Relaxed structures from a DFT study of HfI4 adsorbed on 4H-SiC(0001), with one OH on each top Si atom

They can include metastable forms and reference structures, such as a clean host or a free molecule. Learned potentials proposed many of the starting structures, and made any amorphous part.

A slab (C48H24HfI4O12Si48), relaxed in r2SCAN+rVV10 with the first 36 atoms held:
137
Lattice="10.6518 0 0 -5.3259 9.2248 0 0 0 32" pbc="T T F"
H 0 0 5
H 5.326 0 5
H 2.663 1.538 5
H 7.989 1.538 5
H 0 3.075 5
H 5.326 3.075 5
H -2.663 4.613 5
H 2.663 4.613 5
H 0 6.15 5
H 5.326 6.15 5
H -2.663 7.688 5
H 2.663 7.688 5
C 0 0 6.098
C 5.326 0 6.098
C 2.663 1.537 6.098
C 7.989 1.537 6.098
C 0 3.075 6.098
C 5.326 3.075 6.098
C -2.663 4.612 6.098
C 2.663 4.612 6.098
C 0 6.15 6.098
C 5.326 6.15 6.098
C -2.663 7.687 6.098
C 2.663 7.687 6.098
Si 3.551 0 6.729
Si 8.877 0 6.729
Si 0.888 1.537 6.729
Si 6.213 1.537 6.729
Si -1.775 3.075 6.729
Si 3.551 3.075 6.729
Si 0.888 4.612 6.729
Si 6.213 4.612 6.729
Si -1.775 6.15 6.729
Si 3.551 6.15 6.729
Si -4.438 7.687 6.729
Si 0.888 7.687 6.729
C 3.551 0.001 8.618
C 8.877 0.001 8.614
C 0.889 1.538 8.617
C 6.211 1.535 8.618
C -1.775 3.075 8.616
C 3.551 3.075 8.616
C 0.888 4.615 8.618
C 6.214 4.61 8.617
C -1.775 6.15 8.617
C 3.55 6.151 8.616
C -4.437 7.686 8.617
C 0.887 7.687 8.619
Si 0 -0.001 9.243
Si 2.664 1.539 9.247
Si 7.987 1.537 9.243
Si 0.001 3.076 9.245
Si 5.325 3.072 9.248
Si -2.661 4.612 9.243
Si 2.664 4.612 9.246
Si 5.325 6.148 9.241
Si -2.66 7.688 9.246
Si 2.663 7.69 9.245
Si -0.001 6.152 9.251
Si -0.002 9.222 9.253
C 2.666 1.54 11.13
C 7.985 1.539 11.123
C 0.002 3.076 11.126
C 5.325 3.07 11.133
C -2.659 4.613 11.127
C 2.665 4.613 11.127
C 5.325 6.146 11.123
C -0.002 6.152 11.138
C -2.661 7.688 11.131
C 2.664 7.692 11.124
C -0.003 9.219 11.142
C 5.326 9.223 11.123
Si -3.552 6.151 11.745
Si 1.775 0.004 11.757
Si 7.101 0.003 11.769
Si 4.438 1.532 11.778
Si 9.761 1.539 11.751
Si 1.777 3.077 11.768
Si 7.102 3.077 11.761
Si -0.883 4.609 11.769
Si 4.44 4.608 11.763
Si 1.779 6.154 11.76
Si -0.891 7.684 11.789
Si 4.438 7.684 11.756
C 1.772 0.008 13.643
C 9.76 1.537 13.626
C 1.785 6.161 13.634
C 7.097 6.152 13.636
C 4.445 7.676 13.648
C 7.104 0.009 13.658
C 4.441 1.529 13.674
C 1.78 3.081 13.661
C 7.106 3.088 13.652
C -0.881 4.606 13.668
C 4.446 4.607 13.658
C -0.904 7.679 13.71
Si 10.643 0.004 14.241
Si -2.659 4.632 14.226
Si 5.333 6.143 14.241
Si -2.701 7.689 14.249
Si 2.667 1.541 14.276
Si 8.001 1.551 14.26
Si 0.008 3.053 14.274
Si 5.337 3.067 14.284
Si 2.67 4.627 14.258
Si 0.03 6.139 14.29
Si 2.675 7.696 14.269
Si 0.015 9.221 14.303
O 0.087 0.049 15.864
O 2.754 1.449 15.919
O 8.164 1.655 15.893
O 0.111 3.001 15.912
O 5.542 3.046 15.902
O 2.84 4.656 15.889
O -2.681 4.853 15.904
O 0.309 6.059 15.89
O 5.45 6.11 15.934
O -2.909 7.601 15.926
O 2.86 7.73 15.901
O 0.237 9.192 15.926
H -3.063 8.469 16.348
H 1.977 1.765 16.403
H 7.358 1.793 16.415
H -0.562 2.485 16.38
H 2.062 4.93 16.398
H 4.611 5.844 16.375
H 2.058 7.895 16.415
H 4.68 8.927 16.393
H 4.812 3.166 16.529
H -2.273 4.144 16.461
H -0.296 6.303 16.625
H -0.472 9.042 16.57
Hf 7.016 6.05 17.612
I -1.139 7.234 18.605
I 8.278 3.742 18.826
I 4.738 4.802 18.789
I -4.67 8.316 18.879

A slab (C48H24HfI4O12Si48), relaxed in r2SCAN+rVV10 with the first 36 atoms held:
137
Lattice="10.6518 0 0 -5.3259 9.2248 0 0 0 32" pbc="T T F"
H 0 0 5
H 5.326 0 5
H 2.663 1.538 5
H 7.989 1.538 5
H 0 3.075 5
H 5.326 3.075 5
H -2.663 4.613 5
H 2.663 4.613 5
H 0 6.15 5
H 5.326 6.15 5
H -2.663 7.688 5
H 2.663 7.688 5
C 0 0 6.098
C 5.326 0 6.098
C 2.663 1.537 6.098
C 7.989 1.537 6.098
C 0 3.075 6.098
C 5.326 3.075 6.098
C -2.663 4.612 6.098
C 2.663 4.612 6.098
C 0 6.15 6.098
C 5.326 6.15 6.098
C -2.663 7.687 6.098
C 2.663 7.687 6.098
Si 3.551 0 6.729
Si 8.877 0 6.729
Si 0.888 1.537 6.729
Si 6.213 1.537 6.729
Si -1.775 3.075 6.729
Si 3.551 3.075 6.729
Si 0.888 4.612 6.729
Si 6.213 4.612 6.729
Si -1.775 6.15 6.729
Si 3.551 6.15 6.729
Si -4.438 7.687 6.729
Si 0.888 7.687 6.729
C 3.551 0.001 8.619
C 0.886 1.538 8.618
C 6.214 1.537 8.615
C -1.774 3.074 8.618
C 3.549 3.075 8.615
C 0.886 4.612 8.618
C 6.214 4.613 8.615
C 3.55 6.149 8.619
C -1.774 6.15 8.616
C -4.437 7.688 8.616
C 0.889 7.686 8.617
C 3.551 9.223 8.616
Si 0 -0.001 9.246
Si 2.661 1.54 9.247
Si 7.989 1.535 9.242
Si 0.001 3.075 9.25
Si 5.325 3.075 9.24
Si -2.662 4.613 9.242
Si 2.661 4.61 9.248
Si 0 6.15 9.248
Si 5.327 6.152 9.245
Si -2.661 7.687 9.247
Si 2.664 7.687 9.249
Si 0.002 9.224 9.247
C 2.659 1.541 11.13
C 7.989 1.535 11.123
C -0.001 3.075 11.141
C 5.324 3.075 11.118
C -2.662 4.612 11.123
C 2.659 4.609 11.132
C 0.001 6.151 11.133
C 5.329 6.153 11.126
C -2.659 7.685 11.13
C 2.665 7.688 11.134
C -5.326 9.224 11.13
C 0.004 9.224 11.129
Si 7.099 3.073 11.744
Si 7.104 0.001 11.769
Si 4.436 1.536 11.755
Si 9.761 1.532 11.762
Si 1.773 3.075 11.782
Si -0.89 4.618 11.764
Si 4.437 4.616 11.753
Si -3.548 6.148 11.762
Si 1.778 6.15 11.77
Si -0.883 7.69 11.772
Si 4.441 7.687 11.772
Si -3.548 9.222 11.76
C 4.436 1.538 13.633
C 7.098 3.071 13.627
C 4.438 4.62 13.628
C -3.542 9.216 13.637
C 7.113 0.005 13.669
C 9.758 1.53 13.661
C 1.768 3.074 13.705
C -0.892 4.619 13.664
C -3.539 6.141 13.659
C 1.783 6.151 13.654
C -0.875 7.694 13.666
C 4.45 7.685 13.668
Si -0.023 3.072 14.237
Si 5.316 3.08 14.231
Si 7.986 4.594 14.24
Si 5.339 0.016 14.275
Si 2.679 1.514 14.273
Si 7.987 1.551 14.255
Si 2.685 4.627 14.282
Si 5.342 6.141 14.267
Si 0.021 6.162 14.286
Si -2.645 7.685 14.27
Si 2.68 7.684 14.282
Si -5.3 9.217 14.275
O 5.424 3.086 15.849
O 0.278 0.026 15.89
O 5.528 0.068 15.91
O 2.834 1.464 15.908
O 8.036 1.671 15.942
O -0.217 3.061 15.917
O 8.023 4.483 15.932
O 2.93 4.646 15.903
O 0.241 6.14 15.905
O 5.549 6.109 15.905
O -2.497 7.651 15.899
O 2.833 7.704 15.911
H 7.228 4.885 16.341
H 4.741 0.294 16.427
H 2.094 1.087 16.407
H 7.248 1.273 16.364
H 4.619 3.212 16.369
H 4.745 6.007 16.435
H -3.303 7.563 16.425
H 2.023 7.622 16.432
H 0.596 3.084 16.509
H -0.486 6.24 16.55
H 10.219 0.02 16.562
H 2.212 4.678 16.559
Hf -1.688 3.14 17.62
I 1.18 3.349 18.653
I 9.335 0.586 18.794
I 6.464 2.97 18.841
I -1.663 5.727 18.775
